Relaxed structures: I-42m Cu2HgGeS4(001) on F-43m GaP(100)

1 cell of Cu2HgGeS4(001) on 2 of GaP(100), with [100] along [001]; the film is strained by −1.0% and −1.0% in the plane and +1.5% along its normal. The learned potential PET-MAD placed the film on the substrate, for up to three pairs of terminations. DFT then relaxed up to 6 Å on each side of the interface, with the rest of the substrate held and the rest of the film rigid, and the same atoms of each slab alone.

The interface (10 Cu, 14 Ga, 5 Ge, 5 Hg, 14 P and 20 S atoms), relaxed in r2SCAN+rVV10:
68
Lattice="3.8427 3.8427 0 -3.8427 3.8427 0 0 0 57.6" pbc="T T F"
Ga 1.922 1.923 7.155
P -1.916 3.591 7.286
P 1.925 4.096 7.286
Ga -3.838 3.842 8.733
Ga 0.003 3.841 8.734
P 0.007 1.92 10.118
P -0.002 5.763 10.117
Ga -1.92 1.922 11.465
Ga -1.917 5.763 11.473
P -1.921 3.843 12.826
P 1.921 3.843 12.826
Ga 0 0 14.184
Ga 0 3.843 14.184
P 0 1.921 15.543
P 0 5.764 15.543
Ga -1.921 1.921 16.902
Ga 1.921 1.921 16.902
P -1.921 3.843 18.26
P 1.921 3.843 18.26
Ga 0 0.001 19.615
Ga 0 3.843 19.618
P -0.014 1.92 20.973
P 0.013 5.767 20.974
Ga 1.921 1.922 22.298
Ga -1.922 1.922 22.363
P 2.027 3.804 23.704
P -2.028 3.883 23.704
Ga -0.001 3.844 24.714
Cu -0.001 7.684 24.992
S -0.138 1.909 26.283
S 0.135 5.775 26.285
Ge 1.92 5.761 27.674
Hg 1.917 1.917 27.771
S -1.934 3.634 29.142
S 1.933 4.044 29.141
Cu 0 3.84 30.34
Cu 0 7.679 30.363
S 0.191 1.918 31.565
S -0.19 5.759 31.571
Ge -1.922 5.757 33
Hg 1.926 5.755 32.999
S 1.922 3.646 34.432
S -1.924 4.025 34.43
Cu -0.002 3.836 35.649
Cu -0.002 7.683 35.651
S -0.19 1.916 36.871
S 0.191 5.761 36.865
Hg -1.917 5.755 38.299
Ge 1.921 5.757 38.3
S -1.92 3.646 39.731
S 1.918 4.025 39.73
Cu -0.002 7.679 40.949
Cu -0.002 3.84 40.951
S 0.191 1.918 42.164
S -0.19 5.759 42.17
Ge -1.922 5.757 43.599
Hg 1.926 5.755 43.599
S 1.922 3.646 45.031
S -1.924 4.025 45.029
Cu 3.84 3.84 46.246
Cu -0.002 3.832 46.253
S 0.167 5.764 47.445
S -0.166 1.91 47.455
Ge 1.919 5.753 48.858
Hg -1.915 5.75 48.987
S -1.748 3.589 50.34
S 1.739 4.072 50.336
Cu -0.004 7.671 50.478

The strained slab of I-42m Cu2HgGeS4(001) alone (10 Cu, 5 Ge, 5 Hg and 20 S atoms), relaxed in r2SCAN+rVV10:
40
Lattice="3.8427 3.8427 0 -3.8427 3.8427 0 0 0 38.4" pbc="T T F"
Cu -0.001 7.681 7.013
S -0.242 2.095 7.144
S 0.236 5.581 7.145
Hg -1.925 5.754 8.53
Ge 1.919 5.757 8.63
S -1.929 3.663 10.042
S 1.925 4.006 10.04
Cu -0.001 3.837 11.248
Cu -0.002 7.676 11.257
S 0.189 1.914 12.465
S -0.192 5.755 12.471
Ge -1.924 5.753 13.9
Hg 1.924 5.751 13.899
S 1.92 3.642 15.331
S -1.926 4.021 15.33
Cu -0.004 3.833 16.549
Cu -0.004 7.679 16.551
S -0.192 1.912 17.77
S 0.189 5.757 17.765
Hg -1.919 5.751 19.199
Ge 1.919 5.753 19.2
S -1.922 3.642 20.631
S 1.916 4.021 20.629
Cu -0.004 7.675 21.849
Cu -0.004 3.836 21.85
S 0.189 1.914 23.064
S -0.192 5.755 23.07
Ge -1.924 5.753 24.499
Hg 1.924 5.751 24.498
S 1.92 3.642 25.93
S -1.926 4.021 25.929
Cu -0.005 7.679 27.145
Cu -0.004 3.829 27.153
S 0.165 5.76 28.345
S -0.168 1.907 28.354
Ge 1.917 5.749 29.758
Hg -1.917 5.746 29.887
S -1.75 3.585 31.239
S 1.737 4.068 31.236
Cu -0.006 7.667 31.377

The interface (10 Cu, 14 Ga, 5 Ge, 5 Hg, 14 P and 20 S atoms), relaxed in r2SCAN+rVV10:
68
Lattice="3.8427 3.8427 0 -3.8427 3.8427 0 0 0 60.48" pbc="T T F"
P -1.919 3.831 7.231
Ga -3.376 3.841 8.924
Ga -0.467 3.842 8.928
P 0.002 1.92 10.206
P 0 5.765 10.206
Ga 1.923 1.947 11.586
Ga 1.922 5.737 11.585
P -1.922 3.842 12.928
P 1.921 3.842 12.955
Ga 0 0 14.295
Ga 0 3.843 14.295
P 0 1.921 15.653
P 0 5.764 15.653
Ga -1.921 1.921 17.012
Ga 1.921 1.921 17.012
P -1.921 3.843 18.371
P 1.921 3.843 18.371
Ga 0 0 19.729
Ga 0 3.843 19.729
P -0.007 1.92 21.1
P 0.016 5.763 21.079
Ga -1.899 5.762 22.422
Ga 1.908 5.758 22.476
P 1.965 3.81 23.829
P -1.881 3.866 23.82
Ga 0.052 0.445 25.108
Ga 0.042 3.371 25.088
P -0.439 1.921 26.746
Cu 1.182 2.182 28.247
S -1.917 4.088 29.04
S 1.447 4.245 29.072
Hg -0.236 0.344 30.353
Ge -0.246 4.192 30.517
S -0.241 2.432 31.922
S -0.244 5.955 31.91
Cu -2.165 2.268 33.113
Cu 1.681 2.263 33.117
S 1.868 4.188 34.344
S -2.355 4.186 34.35
Ge -0.244 0.342 35.779
Hg -0.239 4.183 35.779
S -0.243 2.073 37.211
S -0.247 6.295 37.209
Cu -2.167 2.264 38.429
Cu 1.676 2.267 38.43
S -1.975 4.188 39.644
S 1.488 4.186 39.65
Hg -0.239 0.34 41.078
Ge -0.244 4.185 41.079
S -0.247 2.453 42.509
S -0.243 5.916 42.51
Cu -2.167 2.267 43.73
Cu 1.675 2.264 43.728
S -2.355 4.186 44.949
S 1.868 4.188 44.944
Ge -0.244 0.342 46.378
Hg -0.239 4.183 46.378
S -0.243 2.073 47.81
S -0.247 6.295 47.808
Cu -2.168 2.26 49.032
Cu 1.674 2.268 49.025
S -1.998 4.191 50.225
S 1.511 4.181 50.234
Ge -0.247 4.18 51.637
Hg -0.237 0.334 51.766
S -0.426 2.499 53.116
S -0.07 5.859 53.119
Cu 1.673 2.256 53.257
